Relaxed structures: amorphous B37H32N31 at 2.618 g/cm³

A learned potential made each cell by melting and quenching, and DFT then relaxed it at 0 K.

A cell of the glass, at a fixed density (B47H41N40), relaxed in r2SCAN+rVV10:
128
Lattice="8.8953 0 0 0 8.8953 0 0 0 8.8953" pbc="T T T"
H 3.563 6.161 0.034
H 8.381 2.627 0.104
N 6.495 4.295 0.054
H 1.295 1.976 0.159
B 3.557 8.201 0.175
B 6.877 1.036 0.308
B 4.128 1.735 0.266
B 2.989 3.976 0.396
N 3.55 6.844 0.827
H 7.067 7.919 0.8
N 7.911 2.117 0.855
B 2.162 0.208 1.037
N 3.683 0.475 1.038
N 1.371 1.463 1.046
N 3.77 2.906 1.041
H 0.474 4.251 1.117
N 8.133 6.247 1.112
B 5.899 4.201 1.32
B 5.033 6.748 1.289
H 7.441 2.837 1.401
H 2.751 4.687 1.388
B 2.04 6.709 1.363
H 1.986 2.119 1.551
B 6.698 8.739 1.581
B 0.026 1.46 1.818
B 1.594 4.329 1.84
N 1.715 8.025 1.839
H 5.698 1.448 1.931
B 8.861 5.231 1.89
H 6.04 3.238 1.962
N 5.436 5.404 2.034
B 7.767 7.416 2.006
N 5.376 7.999 2.169
H 8.879 8.036 2.32
B 4.302 0.2 2.354
B 4.288 2.783 2.358
N 1.422 5.714 2.351
B 8.136 0.154 2.543
N 4.98 1.5 2.681
N 7.895 4.59 2.786
H 1.58 8.044 2.831
B 6.72 5.43 3.031
N 0.243 2.365 3.088
H 8.3 2.941 3.094
B 1.492 3.273 3.143
B 4.398 5.094 3.09
H 2.403 2.483 3.155
N 7.197 6.817 3.241
H 3.48 8.873 3.185
H 6.882 1.991 3.38
N 4.288 3.73 3.388
H 3.318 7.223 3.397
B 5.949 7.627 3.505
H 2.068 0.809 3.599
H 8.257 4.331 3.7
B 1.445 5.671 3.82
B 5.928 1.454 3.862
B 3.84 6.348 3.982
B 0.109 1.327 4.118
H 6.258 4.89 4.099
H 3.496 1.695 4.199
B 7.644 0.233 4.286
N 1.431 4.302 4.278
N 6.219 8.882 4.276
N 1.468 0.716 4.419
B 8.198 6.829 4.385
N 0.799 6.742 4.513
H 1.416 8.588 4.599
H 3.838 8.737 4.608
H 3.007 5.892 4.705
N 5.205 6.831 4.652
B 4.494 3.309 4.799
H 8.071 8.019 4.762
H 7.511 3.408 4.901
N 3.404 2.121 5.116
N 5.644 2.176 5.147
B 5.983 5.666 5.186
N 8.101 1.269 5.254
B 5.526 8.13 5.399
N 7.452 6.085 5.508
N 4.243 8.844 5.545
B 2.049 1.609 5.573
B 7.133 2.471 5.588
B 1.254 4.133 5.642
H 7.981 5.234 5.689
B 4.898 4.52 5.848
H 0.003 8.521 5.792
B 4.519 1.423 5.879
B 1.218 6.728 5.992
H 3.798 5.095 6.052
N 1.293 2.766 6.193
H 3.23 6.341 6.447
N 2.583 7.106 6.486
N 1.056 5.248 6.57
N 0.233 7.877 6.567
B 3.268 8.35 6.584
H 0.445 2.486 6.688
B 7.692 7.082 6.67
N 6.43 7.975 6.698
N 2.258 0.596 6.83
H 6.768 0.029 6.932
H 5.068 3.916 6.918
N 7.278 2.985 7.016
H 7.855 3.815 6.996
B 3.705 4.205 7.04
B 0.881 0.156 7.257
B 2.414 3.11 7.265
H 8.451 5.432 7.402
B 3.138 1.684 7.525
B 4.67 1.093 7.641
N 7.926 6.202 7.816
B 5.53 7.601 7.845
N 4.322 8.427 7.828
H 0.223 0.918 7.853
B 1.407 5.036 7.963
B 6.417 3.092 8.117
H 1.906 6.858 8.068
H 7.465 0.547 8.287
N 3.797 4.802 8.338
N 1.723 3.74 8.458
N 5.637 1.804 8.559
H 4.752 5.035 8.558
H 2.195 8.472 8.743
N 1.385 6.302 8.791
B 6.955 5.766 8.85
N 5.807 6.711 8.858
B 8.87 6.838 8.852
H 8.851 8.038 8.866

A cell of the glass, at a fixed density (B48H42N40), relaxed in r2SCAN+rVV10:
130
Lattice="8.9267 0 0 0 8.9267 0 0 0 8.9267" pbc="T T T"
B 6.433 3.59 0.072
B 6.714 7.523 0.32
N 3.608 3.07 0.357
B 8.829 4.361 0.36
N 8.257 7.488 0.441
H 8.548 1.76 0.453
H 8.304 6.463 0.521
B 4.878 3.891 0.724
N 6.184 6.151 0.74
B 1.888 0.785 0.83
H 1.413 3.141 0.828
H 0.826 0.183 0.939
N 3.046 8.745 0.94
B 4.574 0.452 0.956
N 7.63 3.84 0.981
B 1.525 6.154 1.023
H 0.411 5.275 1.069
B 4.934 6.933 1.15
H 2.269 5.27 1.155
H 6.623 1.95 1.289
N 5.648 8.315 1.415
H 7.247 0.766 1.471
B 5.676 2.669 1.643
H 6.559 5.728 1.574
N 1.93 1.873 1.806
B 3.233 2.559 1.766
B 8.848 7.794 1.778
H 2.914 8.27 1.844
N 4.544 1.68 2
B 7.398 2.874 1.99
B 4.233 4.778 1.976
N 4.119 6.149 2.096
N 1.051 6.997 2.127
B 6.777 0.09 2.3
H 8.005 5.092 2.264
H 6.198 3.247 2.64
N 3.251 3.826 2.735
H 0.729 4.113 2.743
H 2.335 4.278 2.708
N 7.963 8.274 2.79
B 0.988 1.695 2.864
H 7.637 6.618 2.889
N 8.279 2.3 3.014
N 7.873 5.64 3.116
H 5.414 7.688 3.295
H 0.977 0.678 3.435
B 4.942 1.505 3.437
H 5.904 4.601 3.428
B 3.674 6.682 3.395
B 0.39 3.256 3.493
B 1.439 7.367 3.471
N 6.282 0.852 3.585
H 8.773 5.739 3.575
N 2.76 7.878 3.555
H 1.447 2.497 3.73
H 4.203 0.463 3.973
B 6.881 4.945 4.036
H 3.137 5.794 3.975
H 5.575 6.238 4.027
N 4.983 7.112 4.023
B 3.558 3.441 4.12
B 8.521 8.488 4.114
B 3.073 0.03 4.338
H 6.22 0.156 4.34
B 7.463 1.647 4.284
N 4.659 2.612 4.327
H 1.353 5.425 4.541
N 0.485 7.496 4.55
H 7.152 7.122 4.829
N 0.239 3.608 4.906
H 6.517 5.694 4.853
N 8.323 0.676 4.993
B 7.636 3.963 5.107
N 2.758 3.839 5.3
B 1.36 4.534 5.317
N 6.948 2.6 5.358
H 0.407 2.756 5.434
H 4.187 5.567 5.383
H 2.499 6.476 5.368
B 5.275 7.637 5.37
H 1.542 1.36 5.461
N 6.681 7.694 5.513
B 5.468 2.748 5.552
B 2.57 0.796 5.68
H 2.685 2.96 5.834
H 3.452 1.527 5.881
B 0.723 7.434 5.991
B 3.851 4.707 6.114
N 2.134 6.958 6.184
B 8.854 0.777 6.297
H 5.12 1.753 6.356
N 5.088 3.901 6.449
H 5.999 5.896 6.448
N 4.429 8.007 6.384
B 3 8.155 6.462
N 7.562 4.359 6.615
H 6.401 0.667 6.816
B 7.536 2.857 6.803
N 1.075 4.903 6.778
B 7.13 7.368 6.816
N 8.481 6.718 6.934
B 6.155 4.871 7.002
N 0.635 8.624 7.031
N 8.787 2.012 7.1
B 8.602 5.248 7.076
H 3.548 2.493 7.21
B 2.031 0.23 7.33
H 4.736 3.428 7.276
B 2.075 5.94 7.311
H 1.337 4.11 7.372
N 3.309 5.192 7.416
B 5.761 1.393 7.477
B 4.959 8.149 7.752
N 6.37 7.794 7.89
N 6.699 2.441 8.025
B 0.88 2.287 8.134
B 0.248 7.513 8.084
B 3.5 1.943 8.234
B 4.33 5.739 8.16
N 2.027 1.356 8.294
H 7.682 0.398 8.37
N 4.67 0.828 8.372
B 7.893 1.524 8.412
H 8.411 5.154 8.403
N 1.589 6.81 8.566
B 5.722 5.064 8.67
N 4.178 7.115 8.68
B 2.836 7.784 8.684
N 0.978 3.486 8.877
H 2.955 3.758 8.897

A cell of the glass, at a fixed density (B47H41N40), relaxed in r2SCAN+rVV10:
128
Lattice="8.8953 0 0 0 8.8953 0 0 0 8.8953" pbc="T T T"
B 8.319 0.571 0.099
H 5.596 6.595 0.106
N 7.108 1.495 0.151
B 3.219 2.57 0.447
H 1.984 2.026 0.519
H 7.926 3.366 0.561
N 2.939 4.034 0.624
B 8.232 4.571 0.639
N 0.729 4.958 0.567
B 7.704 6.943 0.635
H 3.037 6.78 0.661
H 5.676 4.417 0.846
B 2.326 8.724 0.766
H 1.593 7.829 0.882
B 4.575 0.466 1.27
N 0.183 0.728 1.349
H 4.983 2.461 1.345
B 5.448 6.524 1.348
B 1.598 1.215 1.429
B 7.152 2.246 1.427
N 4.101 1.96 1.494
H 6.269 2.984 1.625
H 6.571 6.987 1.582
N 8.758 7.037 1.611
N 5.594 4.991 1.684
N 3.481 8.458 1.757
H 5.571 0.406 1.91
H 0.653 3.12 1.853
B 0.538 5.758 1.853
B 2.923 4.384 2.125
N 8.081 4.839 2.184
H 6.848 8.616 2.215
B 4.262 7.243 2.267
B 0.054 8.333 2.265
B 8.16 1.383 2.456
B 1.269 2.439 2.604
H 8.348 3.962 2.625
B 6.767 5.233 2.568
B 2.527 0.315 2.72
B 4.537 4.512 2.687
B 3.514 5.85 2.836
B 1.86 5.548 2.886
N 7.594 8.874 2.853
B 3.697 2.269 3.057
N 2.467 3.207 3.076
H 4.899 7.685 3.189
H 5.775 2.936 3.278
N 1.237 8.544 3.333
N 0.221 1.861 3.628
N 4.846 3.237 3.563
H 2.46 6.421 3.558
H 1.446 7.635 3.735
N 3.392 1.006 3.786
H 1.266 4.984 3.758
N 6.321 5.76 3.777
H 0.198 6.365 3.781
H 5.229 0.8 3.908
H 7.512 3.443 4.057
B 4.929 5.622 4.078
H 6.509 1.833 4.195
B 2.003 4.057 4.291
H 7.113 6.106 4.34
B 7.096 8.777 4.254
B 0.684 0.624 4.468
N 6.059 0.976 4.501
H 6.556 7.747 4.52
B 8.477 2.908 4.561
N 8.789 6.356 4.738
H 4.615 7.489 4.852
N 8.343 0.055 5.147
B 4.74 3.473 5.113
N 0.698 3.825 5.107
B 3.105 0.824 5.18
H 3.539 3.024 5.329
N 4.505 5.001 5.342
H 6.823 4.953 5.348
B 3.16 4.282 5.42
B 8.27 7.486 5.419
H 2.161 7.547 5.583
N 1.746 0.779 5.653
B 0.332 5.256 5.749
B 5.575 1.151 5.98
N 8.077 2.474 6.023
H 2.865 6.176 6.029
B 4.293 7.744 5.972
H 1.426 5.502 6.136
N 4.195 0.441 6.18
N 5.473 2.732 6.209
N 2.858 7.175 6.223
B 7.936 0.926 6.412
B 0.411 3.233 6.446
N 6.71 4.852 6.351
H 2.779 4.152 6.503
B 6.868 3.318 6.592
B 5.234 5.372 6.673
N 7.767 7.108 6.668
H 6.203 7.267 6.814
N 6.572 0.592 6.864
B 7.879 5.619 6.961
N 5.18 6.953 6.969
B 1.439 0.554 7.066
H 0.814 6.262 7.19
H 2.79 2.454 7.349
N 0.061 0.497 7.507
B 4.83 3.086 7.637
B 3.84 0.663 7.688
N 1.014 3.192 7.736
H 2.257 4.989 7.738
B 2.38 7.416 7.691
B 8.519 7.865 7.665
H 7.081 3.339 7.763
N 4.63 4.59 7.768
N 3.601 2.189 7.92
N 0.936 7.018 7.887
N 2.499 0.016 8.018
B 6.359 0.29 8.268
H 7.069 2.21 8.312
H 0.411 2.636 8.334
B 3.46 5.039 8.448
B 4.72 7.318 8.393
H 5.527 2.723 8.516
H 6.535 5.37 8.524
B 1.642 4.27 8.644
N 7.525 5.588 8.639
N 3.363 6.609 8.603
H 0.867 6.399 8.728
N 4.893 8.873 8.653
N 7.51 8.172 8.801
